Relaxed structures from a DFT study of the Σ7 (321)[-111] symmetric tilt grain boundary in fluorite CoSi2

They can include metastable forms and reference structures, such as a clean host or a free molecule. Learned potentials proposed many of the starting structures, and made any amorphous part.

One form of the boundary (34 Co and 68 Si atoms), relaxed in r2SCAN:
102
Lattice="6.1379 5.7414 0 -3.0689 5.7414 0 0 0 24.5126" pbc="T T T"
Si 2.332 3.55 0.047
Si -0.744 5.632 0.68
Co 1.559 5.63 0.688
Si 3.863 5.59 0.748
Si -0.759 1.903 1.448
Si 0.779 7.667 1.424
Co 1.541 1.912 1.457
Co -1.49 3.978 2.065
Si 0.827 3.984 2.139
Si 2.322 9.718 2.126
Si -2.305 5.991 2.828
Si 2.308 6.031 2.853
Co 4.598 6.014 2.916
Si 3.844 8.119 3.532
Si 2.287 2.268 3.567
Co 1.5 8.104 3.565
Si -0.681 4.385 4.127
Co 1.629 4.356 4.361
Si 3.886 4.425 4.414
Si 0.768 6.398 4.901
Co -1.602 6.247 5.02
Si 5.335 6.478 5.008
Si 0.779 2.691 5.574
Co -1.512 2.945 5.614
Si 2.282 8.588 5.607
Si 2.349 4.78 6.649
Co 4.708 4.875 6.771
Si -0.696 6.987 6.873
Si 3.782 6.974 6.858
Co 1.557 6.859 6.957
Si -2.188 4.947 7.146
Si 0.734 2.901 8.024
Co -1.539 2.921 8.12
Si 2.284 8.745 8.106
Si 5.355 6.523 8.656
Co -1.628 6.608 8.823
Si 0.625 6.714 8.946
Co 1.59 4.689 9.062
Si 3.836 4.616 9.274
Si -0.787 4.584 9.441
Si 2.227 2.64 10.118
Si 3.803 8.321 10.2
Co 1.468 8.373 10.182
Co 4.552 6.215 10.775
Si 2.272 6.261 10.808
Si -2.357 6.253 10.921
Si 0.773 4.252 11.473
Co -1.516 4.229 11.583
Si 2.306 9.964 11.593
Si -0.798 2.143 12.223
Co 1.503 2.211 12.243
Si 0.737 7.933 12.303
Co 1.51 5.853 12.945
Si 3.813 5.851 12.936
Si -0.794 5.893 13.005
Si 2.29 3.815 13.68
Co 1.528 9.571 13.713
Si 3.827 9.58 13.704
Co 4.559 7.505 14.321
Si 0.747 1.765 14.383
Si 2.242 7.499 14.395
Si 0.761 5.452 15.109
Si 5.374 5.492 15.085
Co -1.529 5.468 15.172
Si -0.776 3.364 15.788
Co 1.568 3.379 15.821
Si 0.782 9.215 15.823
Si 3.75 7.098 16.383
Co 1.439 7.127 16.618
Si -0.817 7.057 16.67
Si 2.301 5.085 17.157
Si -2.266 5.004 17.264
Co 4.671 5.235 17.276
Si 2.29 8.792 17.83
Si 0.787 2.895 17.863
Co 4.581 8.538 17.87
Si 0.72 6.703 18.906
Co -1.639 6.608 19.027
Si -0.713 4.509 19.114
Si 3.764 4.496 19.129
Co 1.512 4.624 19.214
Si 5.257 6.536 19.402
Si 2.335 8.582 20.28
Si 0.785 2.738 20.362
Co 4.608 8.561 20.376
Si -2.286 4.96 20.912
Co 4.696 4.875 21.079
Si 2.444 4.769 21.202
Co 1.479 6.794 21.319
Si -0.767 6.867 21.531
Si 3.856 6.898 21.698
Co 1.601 3.11 22.439
Si 0.842 8.843 22.375
Si -0.735 3.162 22.456
Co -1.483 5.268 23.031
Si 0.797 5.222 23.064
Si 5.426 5.23 23.178
Si 2.296 7.231 23.729
Si 0.763 1.519 23.849
Co 4.585 7.254 23.839
Co 1.566 9.271 24.499
Si 3.867 9.34 24.48

One form of the boundary (34 Co and 68 Si atoms), relaxed in r2SCAN:
102
Lattice="6.1379 5.7414 0 -3.0689 5.7414 0 0 0 24.5133" pbc="T T T"
Si 0.737 7.884 0.005
Si 0.771 4.223 0.635
Co 3.088 4.229 0.645
Si 2.308 9.994 0.755
Si 2.247 6.253 1.307
Si -2.331 6.261 1.42
Co -0.051 6.215 1.453
Co -0.066 2.632 2.046
Si 2.269 2.58 2.029
Si 3.762 8.382 2.11
Si 3.817 4.585 2.787
Si -0.767 4.616 2.953
Co 3.125 10.431 3.166
Si 5.229 6.714 3.282
Co 2.976 6.608 3.406
Si 0.751 6.523 3.572
Co 3.065 2.921 4.109
Si 0.75 3.003 4.122
Si 2.269 8.642 4.204
Si 2.416 4.947 5.082
Co 0.022 1.118 5.271
Si -0.822 6.974 5.37
Si 3.908 6.987 5.355
Co 0.104 4.875 5.457
Si -2.254 4.78 5.58
Si 0.747 2.847 6.622
Co 3.091 2.945 6.615
Si 2.313 8.433 6.654
Co 3.001 6.248 7.208
Si 0.731 6.479 7.221
Si 5.371 6.398 7.327
Si -0.718 4.426 7.815
Co 3.163 10.097 7.867
Si 3.922 4.386 8.102
Co -0.034 2.362 8.664
Si 2.31 2.378 8.697
Si 3.821 8.009 8.662
Co -0.006 6.015 9.312
Si -2.296 6.031 9.376
Si 2.298 5.991 9.4
Si 0.787 3.976 10.102
Si 2.361 9.726 10.09
Co 3.113 3.978 10.164
Si -0.756 1.926 10.805
Si 0.775 7.644 10.781
Co 3.075 7.654 10.772
Si -0.741 5.59 11.48
Si 3.859 5.632 11.549
Co 3.093 11.371 11.54
Co 0.031 3.53 12.242
Si 3.866 9.291 12.181
Si 2.332 3.599 12.261
Co -0.019 7.254 12.902
Si 2.297 7.26 12.892
Si 0.761 1.489 13.012
Si 0.822 5.23 13.563
Si 5.4 5.222 13.677
Co 3.12 5.268 13.71
Si 0.799 8.903 14.285
Co 3.135 8.851 14.303
Si -0.693 3.101 14.366
Si -0.748 6.898 15.043
Si 3.836 6.867 15.21
Co -0.056 1.052 15.422
Si -2.16 4.769 15.539
Co 0.093 4.875 15.662
Si 2.317 4.96 15.829
Si 2.319 8.479 16.379
Co 0.004 8.561 16.365
Si 0.8 2.841 16.461
Si 0.653 6.536 17.338
Co 3.047 10.365 17.528
Si -0.839 4.496 17.612
Si 3.891 4.508 17.627
Co 2.965 6.608 17.714
Si 5.323 6.703 17.836
Si 0.756 3.05 18.911
Co -0.022 8.538 18.872
Si 2.322 8.636 18.878
Si 2.338 5.004 19.478
Co 0.067 5.235 19.465
Si -2.302 5.085 19.584
Co -0.095 1.386 20.124
Si 3.787 7.057 20.072
Si -0.853 7.097 20.359
Si -0.752 3.473 20.918
Co 3.103 9.121 20.92
Si 0.759 9.105 20.953
Co 3.075 5.468 21.569
Si 5.365 5.452 21.632
Si 0.771 5.492 21.657
Si 0.708 1.757 22.347
Co -0.044 7.505 22.421
Si 2.282 7.506 22.359
Co -0.006 3.829 23.028
Si 2.293 3.839 23.037
Si 3.825 9.557 23.061
Si 3.81 5.893 23.737
Co -0.024 0.111 23.797
Si -0.79 5.851 23.806
Si -0.797 2.192 24.438
Co 3.038 7.953 24.499

One form of the boundary (34 Co and 68 Si atoms), relaxed in r2SCAN:
102
Lattice="6.1379 5.7414 0 -3.0689 5.7414 0 0 0 24.4805" pbc="T T T"
Si -1.973 5.168 0.049
Si 2.618 5.168 0.045
Si -0.456 7.225 0.747
Co 1.85 7.205 0.778
Si 4.156 7.202 0.774
Si 1.063 9.27 1.397
Si -0.47 3.514 1.468
Co 1.833 3.544 1.486
Si 5.7 5.577 2.102
Co -1.197 5.59 2.2
Si 1.113 5.588 2.239
Si 1.091 1.905 2.89
Si 2.611 7.596 2.901
Co 4.926 7.611 2.944
Co 1.843 9.656 3.485
Si -2.003 3.936 3.563
Si 2.598 3.919 3.591
Si 4.148 5.953 4.217
Si -0.449 5.992 4.272
Co 1.907 5.969 4.489
Si -0.481 2.384 4.986
Si 1.088 8.088 4.988
Co 1.818 2.292 5.085
Si 2.484 10.147 5.536
Si 0.955 4.363 5.72
Co -1.366 4.359 5.774
Si -2.09 6.386 6.331
Co 0.286 6.449 6.515
Si 3.44 5.503 6.552
Co 1.237 9.105 7.156
Si 2.121 2.991 7.321
Si 3.561 9.012 7.412
Si 1.919 7.133 8.038
Co 4.157 6.99 8.137
Si 0.231 1.349 8.365
Co -1.812 5.074 8.579
Si 5.043 4.947 8.719
Si 0.443 5.171 8.651
Co 1.198 3.083 9.355
Si 0.459 8.772 9.446
Si -1.129 3.059 9.464
Si -1.072 6.71 10.129
Co 1.232 6.731 10.168
Si 3.494 6.721 10.257
Co 4.288 4.657 10.845
Si 3.526 10.428 10.806
Si 1.974 4.669 10.868
Si 0.459 2.65 11.556
Si 1.988 8.364 11.61
Co 4.296 8.398 11.579
Co -1.856 6.316 12.223
Si 0.45 6.315 12.285
Si 5.042 6.314 12.289
Si -1.087 4.281 13.014
Co 1.219 4.278 13.018
Si 3.525 4.258 12.987
Si 2.006 2.213 13.637
Co 1.236 7.939 13.727
Si 3.539 7.968 13.708
Si -2.631 5.906 14.342
Co 4.266 5.893 14.44
Si 1.955 5.895 14.48
Si 0.458 3.887 15.142
Si 1.978 9.578 15.13
Co -1.857 3.872 15.184
Co 1.226 1.827 15.725
Si 5.072 7.547 15.803
Si 0.471 7.564 15.831
Si -1.079 5.53 16.457
Si 3.517 5.491 16.512
Co 1.162 5.514 16.73
Si 1.981 3.395 17.228
Si 3.55 9.099 17.227
Co 1.251 9.191 17.325
Si 0.584 1.336 17.776
Si 2.114 7.12 17.96
Co 4.435 7.124 18.014
Si 5.159 5.097 18.571
Co 2.783 5.034 18.755
Si -0.371 5.98 18.793
Co 1.832 2.378 19.396
Si 0.948 8.492 19.561
Si -0.492 2.471 19.653
Si 1.15 4.35 20.278
Co -1.088 4.493 20.377
Si 2.838 10.134 20.605
Co 4.881 6.409 20.82
Si 2.626 6.312 20.891
Si -1.974 6.536 20.959
Co 1.871 8.4 21.595
Si 2.61 2.711 21.687
Si 4.198 8.424 21.705
Co 1.837 4.752 22.408
Si 4.141 4.773 22.369
Si -0.425 4.762 22.497
Si -0.457 1.055 23.046
Co -1.219 6.825 23.085
Si 1.095 6.814 23.108
Co -1.227 3.085 23.819
Si 1.08 3.119 23.85
Si 2.61 8.833 23.797
Co 4.925 5.167 24.463

One form of the boundary (70 Co and 140 Si atoms), relaxed in r2SCAN:
210
Lattice="9.2068 0 0 3.0689 11.4829 0 0 0 25.1078" pbc="T T T"
Co 1.603 5.602 0.536
Si 8.505 5.608 0.541
Co 7.723 11.339 0.509
Si 5.42 11.354 0.52
Si 3.904 5.573 0.554
Si 10.029 11.318 0.559
Co 1.558 1.917 1.232
Si 3.866 1.899 1.245
Si 8.46 1.871 1.233
Si 5.412 7.624 1.264
Si 10.027 7.644 1.275
Co 7.723 7.663 1.259
Si 5.417 3.937 1.932
Co 7.734 3.946 1.933
Co 4.687 9.701 1.949
Si 10.05 3.97 1.97
Si 6.993 9.715 1.994
Si 11.579 9.685 1.973
Si 0.795 0.261 2.607
Si 6.939 5.996 2.604
Co 7.692 0.214 2.712
Si 5.391 0.257 2.684
Si 2.337 6.011 2.694
Co 4.641 5.96 2.709
Si 2.331 2.344 3.344
Si 6.927 2.296 3.303
Si 3.882 8.043 3.328
Co 4.614 2.335 3.373
Si 8.482 8.1 3.375
Co 10.774 8.095 3.418
Si 8.547 4.363 4.004
Si 5.487 10.102 4.042
Co 1.629 4.39 4.219
Si 3.89 4.367 4.207
Co 7.776 10.134 4.252
Si 10.03 10.114 4.254
Co 1.537 0.706 4.721
Co 7.686 6.442 4.714
Si 8.416 0.642 4.816
Si 3.848 0.676 4.782
Si 5.35 6.379 4.828
Si 9.977 6.433 4.766
Si 0.727 2.722 5.425
Si 5.359 2.688 5.449
Co 7.681 2.687 5.391
Co 4.614 8.422 5.436
Si 2.254 8.414 5.539
Si 6.907 8.455 5.486
Si 6.893 4.688 5.768
Si 3.799 10.421 5.771
Si 2.382 4.643 6.442
Co 4.691 4.68 6.586
Si 8.449 10.524 6.573
Co 10.802 10.495 6.677
Si 2.274 1.131 6.775
Si 6.868 1.167 6.843
Si 8.38 6.728 6.823
Co 4.552 1.111 6.929
Co 10.699 6.679 6.916
Si 3.797 6.857 6.86
Si 6.646 4.965 7.942
Si 3.603 10.713 7.948
Si 9.873 2.998 7.976
Si 6.828 8.684 7.985
Si 5.327 2.872 8.144
Co 3.027 3.024 8.103
Si 11.371 8.587 8.108
Co 7.61 2.944 8.157
Co 4.511 8.684 8.156
Co 1.461 1.013 8.876
Si 8.381 1.003 8.902
Si 5.27 6.732 8.915
Co 7.537 6.708 8.916
Si 3.718 0.924 9.003
Si 9.812 6.712 8.967
Co 7.744 10.427 9.098
Co 1.516 4.682 9.323
Si 9.98 10.362 9.373
Si 5.417 10.342 9.536
Si 8.434 4.611 9.588
Si 3.767 4.657 9.605
Si 8.343 8.422 10.2
Si 2.177 2.645 10.324
Co 4.498 2.622 10.268
Si 6.827 2.596 10.312
Si 3.754 8.348 10.298
Co 10.651 8.373 10.254
Si 5.307 0.518 10.916
Co 7.589 0.501 10.907
Co 4.507 6.27 10.946
Si 0.703 0.567 11.031
Si 2.203 6.297 10.961
Si 6.829 6.299 11.05
Si 9.932 4.27 11.637
Co 4.603 10.003 11.639
Si 6.891 10.009 11.615
Si 5.322 4.234 11.708
Co 7.633 4.237 11.678
Si 11.482 9.976 11.675
Co 7.616 7.983 12.35
Co 1.453 2.224 12.407
Si 3.765 2.197 12.411
Si 8.358 2.165 12.38
Si 5.303 7.931 12.375
Si 9.911 7.941 12.387
Co 4.553 0.144 13.063
Si 6.856 0.129 13.073
Si 2.246 0.165 13.113
Si 3.771 5.875 13.095
Si 8.372 5.91 13.108
Co 10.672 5.88 13.09
Si 2.249 3.839 13.829
Co 4.553 3.82 13.813
Si 6.863 3.859 13.818
Si 3.815 9.612 13.787
Si 8.41 9.584 13.799
Co 10.718 9.566 13.786
Si 0.696 1.798 14.527
Si 5.283 1.767 14.548
Co 7.588 1.782 14.503
Si 2.226 7.513 14.524
Co 4.541 7.537 14.487
Si 6.859 7.545 14.486
Si 5.336 5.487 15.158
Si 9.939 5.472 15.248
Si 6.885 11.226 15.238
Si 11.481 11.222 15.161
Co 7.635 5.523 15.263
Co 4.584 11.269 15.266
Si 3.794 3.383 15.929
Si 8.394 3.44 15.882
Co 7.662 9.148 15.927
Si 9.945 9.139 15.897
Si 5.348 9.186 15.857
Co 1.501 3.388 15.972
Si 6.789 1.381 16.596
Si 3.729 7.12 16.558
Co 4.499 1.349 16.806
Si 2.246 1.369 16.808
Si 8.386 7.116 16.76
Co 10.647 7.093 16.773
Si 2.299 5.049 17.32
Co 4.59 5.041 17.268
Si 8.427 10.806 17.335
Co 10.739 10.777 17.275
Si 6.926 5.104 17.382
Si 3.859 10.841 17.37
Co 4.595 8.796 17.945
Si 5.369 3.028 18.04
Co 7.661 3.061 17.99
Si 2.342 8.761 17.979
Si 6.917 8.795 18.003
Si 10.022 3.069 18.093
Si 8.477 1.062 18.325
Si 5.383 6.795 18.321
Si 9.894 6.84 18.995
Si 3.827 0.959 19.127
Co 7.584 6.803 19.14
Co 1.474 0.988 19.231
Si 10.002 10.352 19.329
Si 8.479 4.626 19.414
Si 3.896 4.755 19.377
Si 5.408 10.316 19.397
Co 1.577 4.804 19.47
Co 7.723 10.372 19.483
Si 8.673 0.77 20.502
Si 5.448 2.799 20.539
Si 5.63 6.518 20.496
Si 2.403 8.485 20.53
Co 7.765 2.799 20.71
Si 0.905 2.896 20.662
Co 4.666 8.539 20.711
Co 9.249 8.459 20.657
Si 6.949 8.61 20.698
Co 10.815 10.47 21.429
Si 2.463 4.771 21.521
Co 4.738 4.775 21.47
Si 7.006 4.751 21.469
Si 3.895 10.48 21.456
Si 8.558 10.558 21.557
Co 4.531 1.056 21.652
Si 2.296 1.121 21.927
Co 10.759 6.8 21.877
Si 6.859 1.141 22.09
Si 3.842 6.872 22.141
Si 8.509 6.826 22.159
Co 1.625 3.11 22.808
Si 3.933 3.061 22.754
Co 7.778 8.861 22.822
Si 8.522 3.135 22.852
Si 10.099 8.837 22.878
Si 5.449 8.887 22.866
Co 7.769 5.213 23.499
Si 10.073 5.185 23.514
Co 4.687 10.982 23.461
Si 6.969 10.964 23.47
Si 5.447 5.184 23.604
Si 11.573 10.916 23.585
Si 0.793 1.507 24.229
Si 5.385 1.474 24.169
Co 7.673 1.48 24.193
Si 2.344 7.213 24.191
Co 4.642 7.245 24.232
Si 6.953 7.249 24.262
Si 2.364 3.542 24.941
Co 4.66 3.5 24.904
Si 6.973 3.551 24.928
Si 3.918 9.318 24.934
Si 8.511 9.286 24.965
Co 10.823 9.259 24.96

One form of the boundary (70 Co and 140 Si atoms), relaxed in r2SCAN:
210
Lattice="6.1379 5.7414 0 -6.1379 11.4829 0 0 0 25.3341" pbc="T T T"
Si 0.945 3.85 0.591
Co 3.255 3.864 0.592
Si -2.12 9.578 0.575
Co 0.193 9.603 0.628
Si 2.499 9.576 0.646
Si -0.584 15.312 0.607
Si 2.487 5.886 1.284
Si -5.21 11.599 1.328
Si -0.599 11.625 1.286
Si -2.111 5.865 1.379
Co -2.865 11.648 1.525
Co 0.24 5.931 1.626
Co 0.089 2.117 1.887
Co -2.954 7.881 1.935
Si 0.866 13.56 2.028
Si -3.703 13.739 2.017
Si 3.914 7.843 2.066
Si -0.612 8.006 2.084
Si -0.649 4.173 2.593
Si -3.745 9.921 2.57
Si 3.993 4.347 2.684
Si 0.982 10.089 2.692
Co 3.268 9.927 2.85
Co 0.186 15.666 2.792
Si 5.429 6.291 3.469
Si 2.402 12.035 3.487
Co 2.902 6.192 3.58
Co -0.188 11.883 3.602
Si -2.585 12.106 3.736
Si 0.801 2.719 3.871
Si 0.602 6.428 3.91
Si -2.255 8.53 3.927
Si -0.822 14.141 3.931
Co 2.986 2.994 4.19
Si 2.212 8.43 4.153
Co -0.074 8.867 4.247
Si -4.537 9.42 4.829
Si -1.341 3.701 4.852
Co -0.29 1.611 5.493
Si 3.675 7.079 5.521
Co -3.303 7.352 5.502
Si -0.986 10.638 5.549
Si 0.711 12.714 5.511
Co -1.555 12.946 5.592
Si -4.148 13.043 5.639
Si 2.204 5.017 5.703
Si -0.987 7.368 5.681
Co -0.086 5.353 6.042
Co -3.242 11.041 5.971
Si -2.413 5.367 6.243
Si -5.561 11.08 6.231
Si 2.11 8.809 6.836
Co 2.951 3.126 6.859
Si 0.594 3.26 6.927
Co -0.153 9.039 6.941
Si -2.495 8.999 6.96
Si -0.94 14.613 7.009
Co 2.825 6.719 7.528
Si 5.148 6.829 7.647
Si 0.564 6.905 7.635
Co -0.198 12.426 7.562
Si -2.523 12.515 7.673
Si 2.114 12.566 7.662
Co 2.938 10.477 8.243
Si -0.9 4.824 8.271
Si 3.648 4.756 8.328
Si -4.007 10.536 8.276
Co -0.152 16.234 8.277
Si 0.646 10.514 8.438
Co -0.194 2.751 9
Si 2.127 2.753 8.997
Si 3.628 8.409 8.98
Co -3.267 8.485 9.029
Si -0.944 8.521 9.045
Si 0.573 14.138 9.016
Si 0.57 0.689 9.729
Si -2.498 6.411 9.746
Co -0.206 6.44 9.719
Si 2.102 6.39 9.714
Si -0.953 12.116 9.749
Co -3.271 12.152 9.724
Si 0.587 4.381 10.437
Si 2.154 10.087 10.434
Si -0.939 15.831 10.428
Co 2.9 4.366 10.471
Si -2.471 10.106 10.465
Co -0.154 10.117 10.536
Si -0.935 2.332 11.141
Co 2.898 8.012 11.124
Si -2.479 13.788 11.139
Co -0.178 13.751 11.137
Si 0.591 8.045 11.164
Si -4.005 8.057 11.162
Si -0.967 6.013 11.84
Si -4.032 11.738 11.837
Si 3.638 5.985 11.928
Co 5.933 6.012 11.861
Co 2.854 11.741 11.901
Si 0.56 11.727 11.989
Si 3.696 9.682 12.486
Si 0.632 15.438 12.457
Co -0.154 3.978 12.568
Si 2.145 3.965 12.604
Co -3.223 9.702 12.581
Si -0.925 9.703 12.651
Si 2.12 7.647 13.242
Si 0.584 1.913 13.274
Si -2.499 7.648 13.313
Co -0.193 7.622 13.295
Co -3.255 13.361 13.259
Si -0.945 13.374 13.258
Si 0.599 5.599 13.953
Si 5.21 5.625 13.995
Si -2.487 11.338 13.951
Si 2.111 11.359 14.046
Co 2.865 5.577 14.192
Co -0.24 11.293 14.293
Co 2.954 9.344 14.602
Co -0.089 15.107 14.554
Si 3.703 3.486 14.684
Si -0.866 3.664 14.695
Si -3.914 9.381 14.733
Si 0.612 9.218 14.751
Si 3.745 7.303 15.237
Si 0.649 13.051 15.26
Si -0.982 7.135 15.359
Si -3.993 12.877 15.351
Co -0.186 1.559 15.459
Co -3.268 7.297 15.517
Si -5.429 10.933 16.136
Si -2.402 5.189 16.154
Co -2.902 11.033 16.247
Co 0.188 5.341 16.27
Si 2.585 5.118 16.403
Si -0.801 14.505 16.538
Si 0.822 3.084 16.598
Si 2.255 8.694 16.594
Si -0.602 10.796 16.577
Si -2.212 8.795 16.82
Co 0.074 8.358 16.914
Co -2.986 14.231 16.857
Si 4.537 7.804 17.496
Si 1.341 13.523 17.519
Si -0.711 4.51 18.178
Si 0.986 6.586 18.216
Co 3.303 9.872 18.169
Si -3.675 10.145 18.188
Co 0.29 15.613 18.16
Si 4.148 4.181 18.306
Co 1.555 4.279 18.259
Si 0.987 9.856 18.348
Si -2.204 12.207 18.37
Co 3.242 6.183 18.638
Co 0.086 11.871 18.709
Si 5.561 6.144 18.898
Si 2.413 11.857 18.91
Si -2.11 8.415 19.503
Co -2.951 14.098 19.526
Co 0.153 8.186 19.608
Si 2.495 8.226 19.627
Si -0.594 13.964 19.594
Si 0.94 2.611 19.676
Co 0.198 4.799 20.229
Co -2.825 10.506 20.195
Si -2.114 4.658 20.329
Si 2.523 4.71 20.34
Si -0.564 10.319 20.302
Si -5.148 10.395 20.314
Co 0.152 0.99 20.944
Co -2.938 6.747 20.91
Si 4.007 6.689 20.943
Si 0.9 12.4 20.938
Si -3.648 12.469 20.995
Si -0.646 6.71 21.105
Si -3.628 8.815 21.648
Si -0.573 3.086 21.683
Si 0.944 8.704 21.712
Co 3.267 8.739 21.696
Si -2.127 14.472 21.664
Co 0.194 14.474 21.667
Si 0.953 5.108 22.416
Co 3.271 5.072 22.391
Si -2.102 10.834 22.381
Co 0.206 10.784 22.386
Si 2.498 10.814 22.413
Si -0.57 16.536 22.396
Si 0.939 1.394 23.095
Si -2.154 7.137 23.101
Si 2.471 7.118 23.132
Si -0.587 12.844 23.104
Co -2.9 12.858 23.138
Co 0.154 7.107 23.203
Si 2.479 3.436 23.806
Co 0.178 3.474 23.804
Co -2.898 9.212 23.791
Si -0.591 9.179 23.831
Si 4.005 9.167 23.829
Si 0.935 14.892 23.808
Si 4.032 5.487 24.504
Co -5.933 11.213 24.528
Si 0.967 11.212 24.507
Co -2.854 5.484 24.568
Si -3.638 11.239 24.595
Si -0.56 5.497 24.656
Si -0.632 1.786 25.124
Si -3.696 7.542 25.153
Co 3.223 7.523 25.248
Co 0.154 13.246 25.235
Si 0.925 7.521 25.318
Si -2.145 13.26 25.271

The cleaved cell (34 Co and 68 Si atoms), relaxed in r2SCAN:
102
Lattice="6.1379 5.7414 0 -3.0689 5.7414 0 0 0 37.4805" pbc="T T F"
Si 0.381 1.345 6.766
Co -1.923 5.059 7.302
Si 5.078 5.006 7.364
Si 0.357 5.117 7.404
Co 1.152 3.062 7.934
Si -1.167 3.02 7.967
Si 0.365 8.806 7.975
Co 1.205 6.801 8.633
Si 3.471 6.792 8.64
Si -1.115 6.733 8.67
Si 1.921 4.711 9.377
Co 4.209 4.733 9.402
Si 3.469 10.447 9.422
Si 0.404 2.684 10.073
Si 1.928 8.423 10.113
Co 4.242 8.405 10.128
Co -1.895 6.367 10.78
Si 0.42 6.38 10.765
Si 4.999 6.357 10.813
Si -1.134 4.317 11.526
Co 1.161 4.334 11.524
Si 3.473 4.3 11.532
Si 1.954 2.268 12.171
Co 1.19 7.982 12.24
Si 3.489 8.005 12.245
Si -2.67 5.957 12.886
Si 1.907 5.937 12.998
Co 4.224 5.933 12.972
Co -1.894 3.915 13.705
Si 0.425 3.936 13.66
Si 1.935 9.618 13.653
Co 1.19 1.881 14.263
Si 5.035 7.589 14.329
Si 0.434 7.612 14.351
Si 3.478 5.536 15.044
Si -1.118 5.575 14.982
Co 1.122 5.563 15.255
Si 1.943 3.442 15.763
Si 3.517 9.146 15.756
Co 1.22 9.236 15.85
Si 0.55 1.38 16.307
Si 2.08 7.165 16.486
Co 4.4 7.168 16.533
Si 5.116 5.143 17.097
Co 2.74 5.073 17.288
Si -0.39 6.024 17.317
Co 1.791 2.411 17.934
Si 0.905 8.533 18.087
Si -0.531 2.501 18.183
Si 1.104 4.389 18.813
Co -1.14 4.526 18.878
Si 2.788 10.177 19.13
Si 2.575 6.356 19.421
Co 4.833 6.447 19.357
Si -2.015 6.567 19.488
Co 1.826 8.448 20.122
Si 2.561 2.754 20.218
Si 4.15 8.463 20.226
Co 1.788 4.798 20.944
Si 4.092 4.811 20.906
Si -0.477 4.81 21.003
Si -0.504 1.094 21.572
Co -1.267 6.864 21.609
Si 1.048 6.86 21.629
Co -1.264 3.125 22.331
Si 2.567 8.88 22.324
Si 1.041 3.156 22.372
Si -2.03 5.201 23.033
Co 4.874 5.205 22.998
Si 2.574 5.215 23.064
Si -0.501 7.264 23.749
Si 4.107 7.245 23.776
Co 1.802 7.263 23.774
Si -0.509 3.56 24.471
Co 1.808 3.572 24.492
Si 1.04 9.325 24.453
Si 5.629 5.636 25.141
Co -1.282 5.619 25.158
Si 1.037 5.616 25.186
Si 1.019 1.931 25.883
Si 2.568 7.663 25.901
Co 4.858 7.667 25.922
Si -2.012 3.984 26.617
Si 2.561 3.994 26.611
Co 1.818 9.763 26.579
Si -0.529 6.028 27.213
Si 4.093 6.04 27.35
Co 1.774 6.009 27.368
Si 1.06 8.133 27.914
Si -0.489 2.321 28.036
Co 1.817 2.309 28.026
Si 2.601 10.119 28.698
Si 1.041 4.326 28.824
Co -1.211 4.423 28.764
Co 0.236 6.484 29.374
Si -2.097 6.383 29.458
Si 2.6 6.393 29.493
Co 4.872 6.429 29.528
Co 1.793 8.419 30.031
Si 4.058 8.494 29.977
Si 2.65 2.865 30.087
Si 4.222 4.692 30.715
